Relaxed structures from a DFT study of the reaction SiH3Cl(g) → SiH3* + Cl* (dissociative adsorption) at two neighbouring atoms of a step's edge (bare Si and bare Si) on otherwise H-covered Si(001)-2×1 with unrebonded SB steps

They can include metastable forms and reference structures, such as a clean host or a free molecule. Learned potentials proposed many of the starting structures, and made any amorphous part.

A slab (ClH101Si205, net moment 2 μB), relaxed in r2SCAN+rVV10 with the first 128 atoms held:
307
Lattice="15.3748 0 0 0 30.7495 0 0 0 25" pbc="T T F"
H 1.922 0.789 6
H 5.766 0.789 6
H 9.609 0.789 6
H 13.453 0.789 6
H 1.922 3.055 6
H 5.766 3.055 6
H 9.609 3.055 6
H 13.453 3.055 6
H 1.922 4.633 6
H 5.766 4.633 6
H 9.609 4.633 6
H 13.453 4.633 6
H 1.922 6.899 6
H 5.766 6.899 6
H 9.609 6.899 6
H 13.453 6.899 6
H 1.922 8.476 6
H 5.766 8.476 6
H 9.609 8.476 6
H 13.453 8.476 6
H 1.922 10.742 6
H 5.766 10.742 6
H 9.609 10.742 6
H 13.453 10.742 6
H 1.922 12.32 6
H 5.766 12.32 6
H 9.609 12.32 6
H 13.453 12.32 6
H 1.922 14.586 6
H 5.766 14.586 6
H 9.609 14.586 6
H 13.453 14.586 6
H 1.922 16.164 6
H 5.766 16.164 6
H 9.609 16.164 6
H 13.453 16.164 6
H 1.922 18.43 6
H 5.766 18.43 6
H 9.609 18.43 6
H 13.453 18.43 6
H 1.922 20.007 6
H 5.766 20.007 6
H 9.609 20.007 6
H 13.453 20.007 6
H 1.922 22.273 6
H 5.766 22.273 6
H 9.609 22.273 6
H 13.453 22.273 6
H 1.922 23.851 6
H 5.766 23.851 6
H 9.609 23.851 6
H 13.453 23.851 6
H 1.922 26.117 6
H 5.766 26.117 6
H 9.609 26.117 6
H 13.453 26.117 6
H 1.922 27.695 6
H 5.766 27.695 6
H 9.609 27.695 6
H 13.453 27.695 6
H 1.922 29.961 6
H 5.766 29.961 6
H 9.609 29.961 6
H 13.453 29.961 6
Si 1.922 1.922 6.968
Si 5.766 1.922 6.968
Si 9.609 1.922 6.968
Si 13.453 1.922 6.968
Si 1.922 5.766 6.968
Si 5.766 5.766 6.968
Si 9.609 5.766 6.968
Si 13.453 5.766 6.968
Si 1.922 9.609 6.968
Si 5.766 9.609 6.968
Si 9.609 9.609 6.968
Si 13.453 9.609 6.968
Si 1.922 13.453 6.968
Si 5.766 13.453 6.968
Si 9.609 13.453 6.968
Si 13.453 13.453 6.968
Si 1.922 17.297 6.968
Si 5.766 17.297 6.968
Si 9.609 17.297 6.968
Si 13.453 17.297 6.968
Si 1.922 21.14 6.968
Si 5.766 21.14 6.968
Si 9.609 21.14 6.968
Si 13.453 21.14 6.968
Si 1.922 24.984 6.968
Si 5.766 24.984 6.968
Si 9.609 24.984 6.968
Si 13.453 24.984 6.968
Si 1.922 28.828 6.968
Si 5.766 28.828 6.968
Si 9.609 28.828 6.968
Si 13.453 28.828 6.968
Si 0 1.922 8.327
Si 3.844 1.922 8.327
Si 7.687 1.922 8.327
Si 11.531 1.922 8.327
Si 0 5.766 8.327
Si 3.844 5.766 8.327
Si 7.687 5.766 8.327
Si 11.531 5.766 8.327
Si 0 9.609 8.327
Si 3.844 9.609 8.327
Si 7.687 9.609 8.327
Si 11.531 9.609 8.327
Si 0 13.453 8.327
Si 3.844 13.453 8.327
Si 7.687 13.453 8.327
Si 11.531 13.453 8.327
Si 0 17.297 8.327
Si 3.844 17.297 8.327
Si 7.687 17.297 8.327
Si 11.531 17.297 8.327
Si 0 21.14 8.327
Si 3.844 21.14 8.327
Si 7.687 21.14 8.327
Si 11.531 21.14 8.327
Si 0 24.984 8.327
Si 3.844 24.984 8.327
Si 7.687 24.984 8.327
Si 11.531 24.984 8.327
Si 0 28.828 8.327
Si 3.844 28.828 8.327
Si 7.687 28.828 8.327
Si 11.531 28.828 8.327
Si 0 0.002 9.624
Si 3.844 0.002 9.624
Si 7.687 0.002 9.624
Si 11.531 0.002 9.624
Si 3.843 7.686 9.624
Si 7.686 7.685 9.623
Si 11.53 7.685 9.625
Si 15.373 7.686 9.625
Si 0.001 3.844 9.745
Si 3.843 3.844 9.746
Si 7.687 3.843 9.745
Si 11.53 3.844 9.746
Si 3.861 11.514 9.714
Si 7.671 11.513 9.714
Si 11.548 11.514 9.715
Si 15.357 11.513 9.716
Si 3.865 15.372 9.684
Si 7.664 15.372 9.684
Si 11.556 15.369 9.688
Si 15.358 15.374 9.683
Si 3.879 19.218 9.683
Si 7.655 19.217 9.684
Si 11.565 19.217 9.684
Si 15.341 19.218 9.683
Si 3.864 23.065 9.686
Si 7.667 23.065 9.686
Si 11.551 23.065 9.686
Si 15.355 23.065 9.686
Si 3.861 26.923 9.714
Si 7.67 26.923 9.714
Si 11.548 26.923 9.714
Si 15.358 26.923 9.714
Si 1.922 0.021 10.932
Si 5.765 0.006 10.932
Si 9.609 0.02 10.932
Si 13.453 0.006 10.932
Si 1.921 7.667 10.932
Si 5.764 7.68 10.933
Si 9.607 7.663 10.93
Si 13.451 7.681 10.936
Si 1.924 15.332 10.99
Si 9.608 15.326 10.987
Si 1.923 19.219 10.953
Si 9.61 19.212 10.959
Si 1.922 23.11 10.994
Si 9.609 23.107 10.993
Si 1.922 11.444 11.052
Si 9.609 11.438 11.05
Si 5.766 11.515 11.14
Si 13.452 11.512 11.144
Si 5.766 15.385 11.1
Si 13.46 15.383 11.101
Si 5.767 19.216 11.126
Si 13.453 19.215 11.128
Si 5.766 23.051 11.1
Si 13.453 23.05 11.1
Si 5.765 26.919 11.14
Si 13.453 26.918 11.14
Si 1.922 26.994 11.052
Si 9.609 26.993 11.052
Si 1.922 3.843 11.153
Si 5.765 3.844 11.152
Si 9.608 3.842 11.153
Si 13.453 3.842 11.151
Si 1.928 13.388 12.327
Si 9.599 13.373 12.334
Si 1.924 17.288 12.268
Si 9.61 17.275 12.275
Si 9.609 21.148 12.268
Si 1.922 21.151 12.268
Si 1.922 25.055 12.334
Si 9.609 25.053 12.333
Si 1.922 1.831 12.416
Si 5.766 1.825 12.412
Si 9.609 1.83 12.416
Si 13.453 1.825 12.411
Si 1.921 5.856 12.416
Si 5.765 5.863 12.413
Si 9.605 5.854 12.416
Si 13.452 5.86 12.412
Si 1.921 9.488 12.4
Si 5.765 9.501 12.407
Si 9.606 9.484 12.395
Si 13.448 9.5 12.417
Si 1.922 28.949 12.399
Si 5.765 28.934 12.407
Si 9.609 28.948 12.399
Si 13.453 28.934 12.407
Si 5.765 13.473 12.5
Si 13.46 13.473 12.501
Si 5.769 17.291 12.525
Si 13.452 17.289 12.528
Si 5.766 21.142 12.522
Si 13.453 21.142 12.522
Si 5.766 24.956 12.495
Si 13.453 24.955 12.496
Si -0.001 1.21 13.629
Si 3.844 1.21 13.629
Si 7.686 1.209 13.629
Si 11.532 1.209 13.629
Si 3.843 6.477 13.629
Si 7.685 6.481 13.631
Si 11.528 6.472 13.627
Si 15.373 6.475 13.629
Si 0.001 8.886 13.625
Si 3.842 8.889 13.624
Si 7.687 8.895 13.625
Si 11.52 8.882 13.625
Si 0 29.548 13.624
Si 3.843 29.548 13.624
Si 7.688 29.547 13.624
Si 11.531 29.547 13.624
Si 7.759 13.523 13.745
Si 11.452 13.547 13.719
Si 0.085 13.488 13.769
Si 3.773 13.48 13.769
Si 0.113 17.299 13.762
Si 3.736 17.299 13.761
Si 7.801 17.296 13.767
Si 11.419 17.299 13.771
Si 0.111 21.14 13.761
Si 3.733 21.14 13.761
Si 7.799 21.142 13.761
Si 11.42 21.145 13.761
Si 0.071 24.957 13.769
Si 3.773 24.957 13.768
Si 7.759 24.959 13.767
Si 11.46 24.96 13.767
H 0.139 12.267 14.638
H 3.747 12.262 14.639
H 0.088 26.175 14.64
H 3.757 26.175 14.639
H 7.776 26.177 14.637
H 11.443 26.181 14.634
H 3.847 1.738 15.025
H 7.684 1.737 15.026
H 11.534 1.738 15.025
H 15.371 1.738 15.025
H 3.845 5.949 15.026
H 11.53 5.944 15.024
H 15.372 5.947 15.026
H 7.683 5.952 15.027
H 0.016 9.414 15.022
H 3.835 9.419 15.019
H 7.697 9.432 15.018
H 11.49 9.399 15.023
Si 0.725 15.393 15
Si 3.135 15.389 14.997
Si 8.407 15.383 15.014
Si 10.812 15.387 15.012
Si 0.72 19.22 14.98
Si 3.127 19.219 14.979
Si 8.407 19.223 14.981
Si 10.813 19.228 14.981
Si 3.128 23.05 14.996
Si 0.717 23.05 14.996
Si 8.404 23.053 14.996
Si 10.814 23.055 14.996
H 0.008 29.018 15.019
H 3.836 29.018 15.019
H 7.695 29.017 15.019
H 11.523 29.018 15.019
H 13.217 11.204 15.256
H 13.47 13.401 16.271
H 0.189 15.406 16.392
H 3.673 15.406 16.389
H 7.859 15.412 16.4
H 11.367 15.39 16.396
H 0.183 19.219 16.373
H 3.664 19.219 16.372
H 7.869 19.224 16.374
H 11.35 19.229 16.374
H 0.181 23.031 16.389
H 3.664 23.031 16.389
H 7.867 23.034 16.389
H 11.351 23.033 16.389
Si 13.146 11.978 16.512
Cl 11.227 11.865 17.245
H 14.063 11.408 17.524

A slab (ClH101Si205, net moment 2 μB), relaxed in r2SCAN+rVV10 with the first 128 atoms held:
307
Lattice="15.3748 0 0 0 30.7495 0 0 0 25" pbc="T T F"
H 1.922 0.789 6
H 5.766 0.789 6
H 9.609 0.789 6
H 13.453 0.789 6
H 1.922 3.055 6
H 5.766 3.055 6
H 9.609 3.055 6
H 13.453 3.055 6
H 1.922 4.633 6
H 5.766 4.633 6
H 9.609 4.633 6
H 13.453 4.633 6
H 1.922 6.899 6
H 5.766 6.899 6
H 9.609 6.899 6
H 13.453 6.899 6
H 1.922 8.476 6
H 5.766 8.476 6
H 9.609 8.476 6
H 13.453 8.476 6
H 1.922 10.742 6
H 5.766 10.742 6
H 9.609 10.742 6
H 13.453 10.742 6
H 1.922 12.32 6
H 5.766 12.32 6
H 9.609 12.32 6
H 13.453 12.32 6
H 1.922 14.586 6
H 5.766 14.586 6
H 9.609 14.586 6
H 13.453 14.586 6
H 1.922 16.164 6
H 5.766 16.164 6
H 9.609 16.164 6
H 13.453 16.164 6
H 1.922 18.43 6
H 5.766 18.43 6
H 9.609 18.43 6
H 13.453 18.43 6
H 1.922 20.007 6
H 5.766 20.007 6
H 9.609 20.007 6
H 13.453 20.007 6
H 1.922 22.273 6
H 5.766 22.273 6
H 9.609 22.273 6
H 13.453 22.273 6
H 1.922 23.851 6
H 5.766 23.851 6
H 9.609 23.851 6
H 13.453 23.851 6
H 1.922 26.117 6
H 5.766 26.117 6
H 9.609 26.117 6
H 13.453 26.117 6
H 1.922 27.695 6
H 5.766 27.695 6
H 9.609 27.695 6
H 13.453 27.695 6
H 1.922 29.961 6
H 5.766 29.961 6
H 9.609 29.961 6
H 13.453 29.961 6
Si 1.922 1.922 6.968
Si 5.766 1.922 6.968
Si 9.609 1.922 6.968
Si 13.453 1.922 6.968
Si 1.922 5.766 6.968
Si 5.766 5.766 6.968
Si 9.609 5.766 6.968
Si 13.453 5.766 6.968
Si 1.922 9.609 6.968
Si 5.766 9.609 6.968
Si 9.609 9.609 6.968
Si 13.453 9.609 6.968
Si 1.922 13.453 6.968
Si 5.766 13.453 6.968
Si 9.609 13.453 6.968
Si 13.453 13.453 6.968
Si 1.922 17.297 6.968
Si 5.766 17.297 6.968
Si 9.609 17.297 6.968
Si 13.453 17.297 6.968
Si 1.922 21.14 6.968
Si 5.766 21.14 6.968
Si 9.609 21.14 6.968
Si 13.453 21.14 6.968
Si 1.922 24.984 6.968
Si 5.766 24.984 6.968
Si 9.609 24.984 6.968
Si 13.453 24.984 6.968
Si 1.922 28.828 6.968
Si 5.766 28.828 6.968
Si 9.609 28.828 6.968
Si 13.453 28.828 6.968
Si 0 1.922 8.327
Si 3.844 1.922 8.327
Si 7.687 1.922 8.327
Si 11.531 1.922 8.327
Si 0 5.766 8.327
Si 3.844 5.766 8.327
Si 7.687 5.766 8.327
Si 11.531 5.766 8.327
Si 0 9.609 8.327
Si 3.844 9.609 8.327
Si 7.687 9.609 8.327
Si 11.531 9.609 8.327
Si 0 13.453 8.327
Si 3.844 13.453 8.327
Si 7.687 13.453 8.327
Si 11.531 13.453 8.327
Si 0 17.297 8.327
Si 3.844 17.297 8.327
Si 7.687 17.297 8.327
Si 11.531 17.297 8.327
Si 0 21.14 8.327
Si 3.844 21.14 8.327
Si 7.687 21.14 8.327
Si 11.531 21.14 8.327
Si 0 24.984 8.327
Si 3.844 24.984 8.327
Si 7.687 24.984 8.327
Si 11.531 24.984 8.327
Si 0 28.828 8.327
Si 3.844 28.828 8.327
Si 7.687 28.828 8.327
Si 11.531 28.828 8.327
Si 0 0.002 9.624
Si 3.844 0.002 9.624
Si 7.688 0.002 9.624
Si 11.531 0.002 9.624
Si 0 7.686 9.625
Si 3.845 7.686 9.625
Si 7.688 7.686 9.625
Si 11.532 7.685 9.624
Si 0 3.844 9.746
Si 3.843 3.843 9.745
Si 7.689 3.844 9.745
Si 11.531 3.843 9.745
Si 3.861 11.513 9.715
Si 7.671 11.514 9.715
Si 11.547 11.514 9.715
Si 15.357 11.514 9.715
Si 3.859 15.374 9.682
Si 7.664 15.37 9.687
Si 11.554 15.371 9.686
Si 15.356 15.372 9.685
Si 3.878 19.218 9.683
Si 7.654 19.217 9.684
Si 11.565 19.217 9.684
Si 15.34 19.218 9.683
Si 3.864 23.065 9.686
Si 7.667 23.065 9.686
Si 11.551 23.065 9.686
Si 15.355 23.065 9.686
Si 3.861 26.923 9.714
Si 7.67 26.923 9.714
Si 11.548 26.923 9.714
Si 15.358 26.923 9.714
Si 1.922 0.021 10.932
Si 5.766 0.006 10.932
Si 9.609 0.02 10.932
Si 13.453 0.006 10.932
Si 1.923 7.667 10.933
Si 5.766 7.681 10.934
Si 9.611 7.665 10.932
Si 13.453 7.68 10.933
Si 1.921 15.329 10.994
Si 9.61 15.325 10.989
Si 1.922 19.218 10.954
Si 9.61 19.213 10.957
Si 1.922 23.109 10.995
Si 9.609 23.108 10.994
Si 5.765 3.842 11.149
Si 1.922 11.444 11.053
Si 9.608 11.439 11.053
Si 5.766 11.514 11.14
Si 13.452 11.515 11.14
Si 5.759 15.389 11.095
Si 13.454 15.385 11.101
Si 5.766 19.216 11.127
Si 13.452 19.215 11.127
Si 5.765 23.051 11.1
Si 13.453 23.05 11.1
Si 5.765 26.919 11.14
Si 13.453 26.919 11.14
Si 1.922 26.994 11.052
Si 9.609 26.993 11.052
Si 1.922 3.844 11.153
Si 9.611 3.842 11.153
Si 13.453 3.844 11.152
Si 1.92 13.384 12.334
Si 9.611 13.373 12.341
Si 1.922 17.286 12.269
Si 9.609 17.277 12.273
Si 1.922 21.15 12.268
Si 9.609 21.149 12.268
Si 1.922 25.054 12.334
Si 9.61 25.054 12.333
Si 1.922 1.831 12.416
Si 5.766 1.825 12.411
Si 9.61 1.83 12.416
Si 13.453 1.825 12.411
Si 1.922 5.856 12.416
Si 5.765 5.859 12.409
Si 9.613 5.854 12.415
Si 13.452 5.863 12.413
Si 1.923 9.488 12.4
Si 5.768 9.501 12.413
Si 9.611 9.486 12.399
Si 13.453 9.501 12.408
Si 1.922 28.949 12.399
Si 5.766 28.934 12.407
Si 9.609 28.948 12.399
Si 13.453 28.934 12.407
Si 5.756 13.479 12.49
Si 13.454 13.474 12.501
Si 5.766 17.291 12.525
Si 13.451 17.29 12.527
Si 5.766 21.142 12.522
Si 13.453 21.141 12.522
Si 5.766 24.956 12.496
Si 13.453 24.955 12.495
Si -0.001 1.21 13.629
Si 3.845 1.21 13.628
Si 7.687 1.21 13.628
Si 11.532 1.209 13.629
Si 0 6.477 13.629
Si 3.845 6.476 13.629
Si 7.688 6.468 13.623
Si 11.532 6.481 13.632
Si 0.001 8.889 13.624
Si 3.844 8.888 13.625
Si 7.693 8.877 13.62
Si 11.531 8.895 13.628
Si 0.001 29.548 13.624
Si 3.843 29.548 13.624
Si 7.688 29.548 13.624
Si 11.531 29.547 13.624
Si 7.751 13.548 13.72
Si 11.458 13.524 13.744
Si 0.072 13.479 13.772
Si 3.77 13.479 13.771
Si 0.111 17.297 13.763
Si 3.733 17.297 13.762
Si 7.799 17.302 13.765
Si 11.418 17.295 13.768
Si 0.111 21.139 13.761
Si 3.733 21.139 13.761
Si 7.798 21.145 13.76
Si 11.42 21.141 13.761
Si 0.071 24.957 13.768
Si 3.773 24.957 13.769
Si 7.759 24.961 13.768
Si 11.46 24.958 13.768
H 0.095 12.261 14.643
H 3.75 12.261 14.642
H 0.087 26.174 14.64
H 3.756 26.173 14.64
H 7.776 26.18 14.636
H 11.444 26.176 14.638
H 3.847 1.738 15.025
H 7.684 1.738 15.025
H 11.534 1.738 15.025
H 15.372 1.738 15.025
H 3.848 5.947 15.026
H 7.685 5.943 15.021
H 15.373 5.949 15.026
H 11.534 5.95 15.027
H 0.008 9.418 15.02
H 3.836 9.417 15.022
H 7.711 9.381 15.024
H 11.521 9.432 15.021
Si 0.716 15.387 14.999
Si 3.127 15.388 14.998
Si 8.405 15.392 15.006
Si 10.809 15.382 15.014
Si 0.718 19.218 14.98
Si 3.125 19.218 14.98
Si 8.405 19.227 14.979
Si 10.812 19.222 14.981
Si 0.716 23.049 14.996
Si 3.127 23.049 14.996
Si 8.404 23.055 14.996
Si 10.815 23.052 14.996
H 0.008 29.018 15.019
H 3.836 29.018 15.019
H 7.695 29.018 15.019
H 11.523 29.018 15.019
H 6.318 11.363 15.746
H 0.18 15.406 16.392
H 3.665 15.405 16.391
H 7.858 15.409 16.394
H 11.352 15.41 16.403
H 0.182 19.219 16.373
H 3.662 19.218 16.373
H 7.868 19.226 16.372
H 11.349 19.224 16.374
H 0.18 23.031 16.389
H 3.663 23.031 16.389
H 7.867 23.034 16.388
H 11.351 23.032 16.388
Cl 9.061 11.773 16.622
Si 7.028 11.802 16.967
H 6.633 13.182 17.321
H 6.755 10.877 18.088

A slab (ClH101Si205), relaxed in r2SCAN+rVV10 with the first 128 atoms held:
307
Lattice="15.3748 0 0 0 30.7495 0 0 0 25" pbc="T T F"
H 1.922 0.789 6
H 5.766 0.789 6
H 9.609 0.789 6
H 13.453 0.789 6
H 1.922 3.055 6
H 5.766 3.055 6
H 9.609 3.055 6
H 13.453 3.055 6
H 1.922 4.633 6
H 5.766 4.633 6
H 9.609 4.633 6
H 13.453 4.633 6
H 1.922 6.899 6
H 5.766 6.899 6
H 9.609 6.899 6
H 13.453 6.899 6
H 1.922 8.476 6
H 5.766 8.476 6
H 9.609 8.476 6
H 13.453 8.476 6
H 1.922 10.742 6
H 5.766 10.742 6
H 9.609 10.742 6
H 13.453 10.742 6
H 1.922 12.32 6
H 5.766 12.32 6
H 9.609 12.32 6
H 13.453 12.32 6
H 1.922 14.586 6
H 5.766 14.586 6
H 9.609 14.586 6
H 13.453 14.586 6
H 1.922 16.164 6
H 5.766 16.164 6
H 9.609 16.164 6
H 13.453 16.164 6
H 1.922 18.43 6
H 5.766 18.43 6
H 9.609 18.43 6
H 13.453 18.43 6
H 1.922 20.007 6
H 5.766 20.007 6
H 9.609 20.007 6
H 13.453 20.007 6
H 1.922 22.273 6
H 5.766 22.273 6
H 9.609 22.273 6
H 13.453 22.273 6
H 1.922 23.851 6
H 5.766 23.851 6
H 9.609 23.851 6
H 13.453 23.851 6
H 1.922 26.117 6
H 5.766 26.117 6
H 9.609 26.117 6
H 13.453 26.117 6
H 1.922 27.695 6
H 5.766 27.695 6
H 9.609 27.695 6
H 13.453 27.695 6
H 1.922 29.961 6
H 5.766 29.961 6
H 9.609 29.961 6
H 13.453 29.961 6
Si 1.922 1.922 6.968
Si 5.766 1.922 6.968
Si 9.609 1.922 6.968
Si 13.453 1.922 6.968
Si 1.922 5.766 6.968
Si 5.766 5.766 6.968
Si 9.609 5.766 6.968
Si 13.453 5.766 6.968
Si 1.922 9.609 6.968
Si 5.766 9.609 6.968
Si 9.609 9.609 6.968
Si 13.453 9.609 6.968
Si 1.922 13.453 6.968
Si 5.766 13.453 6.968
Si 9.609 13.453 6.968
Si 13.453 13.453 6.968
Si 1.922 17.297 6.968
Si 5.766 17.297 6.968
Si 9.609 17.297 6.968
Si 13.453 17.297 6.968
Si 1.922 21.14 6.968
Si 5.766 21.14 6.968
Si 9.609 21.14 6.968
Si 13.453 21.14 6.968
Si 1.922 24.984 6.968
Si 5.766 24.984 6.968
Si 9.609 24.984 6.968
Si 13.453 24.984 6.968
Si 1.922 28.828 6.968
Si 5.766 28.828 6.968
Si 9.609 28.828 6.968
Si 13.453 28.828 6.968
Si 0 1.922 8.327
Si 3.844 1.922 8.327
Si 7.687 1.922 8.327
Si 11.531 1.922 8.327
Si 0 5.766 8.327
Si 3.844 5.766 8.327
Si 7.687 5.766 8.327
Si 11.531 5.766 8.327
Si 0 9.609 8.327
Si 3.844 9.609 8.327
Si 7.687 9.609 8.327
Si 11.531 9.609 8.327
Si 0 13.453 8.327
Si 3.844 13.453 8.327
Si 7.687 13.453 8.327
Si 11.531 13.453 8.327
Si 0 17.297 8.327
Si 3.844 17.297 8.327
Si 7.687 17.297 8.327
Si 11.531 17.297 8.327
Si 0 21.14 8.327
Si 3.844 21.14 8.327
Si 7.687 21.14 8.327
Si 11.531 21.14 8.327
Si 0 24.984 8.327
Si 3.844 24.984 8.327
Si 7.687 24.984 8.327
Si 11.531 24.984 8.327
Si 0 28.828 8.327
Si 3.844 28.828 8.327
Si 7.687 28.828 8.327
Si 11.531 28.828 8.327
Si 0 0.002 9.624
Si 3.844 0.001 9.624
Si 7.688 0.001 9.624
Si 11.532 0.001 9.624
Si 0.002 7.685 9.623
Si 3.844 7.686 9.625
Si 7.693 7.686 9.626
Si 11.535 7.686 9.624
Si 0.002 3.843 9.743
Si 3.84 3.842 9.741
Si 7.689 3.842 9.743
Si 11.536 3.841 9.74
Si 3.856 11.512 9.717
Si 7.682 11.516 9.716
Si 11.551 11.51 9.721
Si 15.346 11.516 9.72
Si 3.846 15.373 9.681
Si 7.675 15.371 9.685
Si 11.551 15.369 9.696
Si 15.337 15.37 9.691
Si 3.876 19.219 9.682
Si 7.655 19.219 9.682
Si 11.57 19.22 9.678
Si 15.34 19.219 9.68
Si 3.864 23.066 9.686
Si 7.668 23.066 9.687
Si 11.553 23.066 9.685
Si 15.355 23.066 9.686
Si 3.861 26.924 9.714
Si 7.671 26.924 9.714
Si 11.549 26.924 9.714
Si 15.358 26.924 9.714
Si 1.922 0.02 10.932
Si 5.766 0.004 10.932
Si 9.61 0.018 10.931
Si 13.453 0.005 10.932
Si 1.923 7.667 10.933
Si 5.768 7.676 10.931
Si 9.616 7.665 10.936
Si 13.457 7.682 10.932
Si 9.615 19.223 10.947
Si 1.909 15.328 10.994
Si 9.601 15.313 11.015
Si 1.92 19.219 10.953
Si 1.922 23.11 10.994
Si 9.611 23.111 10.993
Si 5.762 3.833 11.141
Si 9.615 3.832 11.142
Si 13.457 3.84 11.148
Si 1.916 11.445 11.054
Si 9.611 11.448 11.067
Si 5.774 11.5 11.133
Si 5.76 15.415 11.073
Si 13.444 15.359 11.123
Si 5.764 19.226 11.121
Si 13.455 19.217 11.124
Si 5.766 23.054 11.099
Si 13.454 23.052 11.099
Si 5.766 26.919 11.139
Si 13.454 26.919 11.139
Si 1.922 26.993 11.052
Si 9.61 26.994 11.05
Si 1.922 3.842 11.153
Si 13.447 11.545 11.162
Si 1.897 13.384 12.337
Si 1.916 17.287 12.267
Si 9.628 17.294 12.259
Si 1.922 21.151 12.267
Si 9.614 21.153 12.266
Si 1.923 25.055 12.334
Si 9.612 25.056 12.332
Si 1.922 1.83 12.416
Si 5.765 1.822 12.41
Si 9.611 1.827 12.414
Si 13.454 1.824 12.41
Si 5.759 5.846 12.398
Si 9.625 5.838 12.4
Si 1.922 5.854 12.415
Si 13.459 5.857 12.405
Si 1.922 9.488 12.401
Si 5.772 9.489 12.42
Si 9.624 9.484 12.414
Si 13.457 9.509 12.4
Si 9.76 13.358 12.395
Si 5.719 13.491 12.448
Si 1.922 28.948 12.399
Si 5.766 28.933 12.408
Si 9.61 28.948 12.399
Si 13.454 28.933 12.407
Si 5.76 17.306 12.521
Si 13.447 17.291 12.513
Si 5.766 21.148 12.523
Si 13.454 21.143 12.518
Si 5.767 24.958 12.496
Si 13.455 24.956 12.494
Si 13.347 13.481 12.565
Si 0 1.209 13.628
Si 3.845 1.209 13.628
Si 7.688 1.21 13.627
Si 11.533 1.209 13.627
Si 7.693 6.423 13.601
Si 0 6.476 13.627
Si 3.847 6.469 13.627
Si 11.539 6.462 13.623
Si 7.699 8.82 13.608
Si 3.842 8.881 13.626
Si 11.551 8.873 13.623
Si 15.373 8.888 13.623
Si 7.782 13.744 13.557
Si 0.001 29.547 13.624
Si 3.844 29.547 13.623
Si 7.689 29.548 13.623
Si 11.532 29.547 13.623
Si 7.807 17.358 13.736
Si 0.027 13.477 13.758
Si 3.754 13.493 13.771
Si 0.103 17.298 13.758
Si 3.727 17.301 13.76
Si 11.427 17.28 13.766
Si 0.11 21.14 13.76
Si 3.733 21.141 13.761
Si 11.424 21.14 13.761
Si 7.802 21.16 13.758
Si 0.072 24.958 13.768
Si 3.774 24.958 13.769
Si 7.761 24.969 13.766
Si 11.463 24.961 13.767
Si 11.461 13.196 14.01
H 0.087 12.271 14.645
H 3.779 12.267 14.631
H 0.088 26.175 14.639
H 3.757 26.175 14.641
H 7.777 26.192 14.63
H 11.446 26.179 14.636
Si 10.876 15.31 14.936
H 3.848 1.738 15.025
H 7.685 1.739 15.023
H 11.534 1.738 15.024
H 15.372 1.738 15.025
H 3.854 5.939 15.023
H 7.689 5.91 15.004
H 11.537 5.926 15.017
H 15.373 5.945 15.023
H 7.698 9.247 15.041
H 0.008 9.415 15.019
H 3.841 9.409 15.023
H 11.565 9.376 15.028
Si 0.699 15.38 14.986
Si 3.112 15.397 14.999
Si 8.469 15.475 14.969
Si 0.715 19.217 14.976
Si 3.122 19.222 14.979
Si 10.826 19.213 14.974
Si 8.42 19.252 14.982
Si 0.716 23.05 14.995
Si 3.127 23.051 14.996
Si 8.408 23.066 14.996
Si 10.819 23.053 14.994
H 0.009 29.017 15.019
H 3.836 29.018 15.019
H 7.696 29.02 15.02
H 11.524 29.018 15.019
Cl 7.346 12.036 15.212
H 9.902 10.722 15.74
H 7.817 15.353 16.309
H 0.175 15.411 16.383
H 3.655 15.407 16.39
H 11.3 15.453 16.366
H 0.181 19.221 16.371
H 3.661 19.218 16.372
H 7.869 19.23 16.37
H 11.354 19.226 16.371
H 0.18 23.032 16.388
H 3.663 23.033 16.389
H 7.87 23.04 16.388
H 11.354 23.038 16.387
Si 9.005 11.605 16.491
H 9.557 12.918 16.864
H 8.327 10.935 17.621
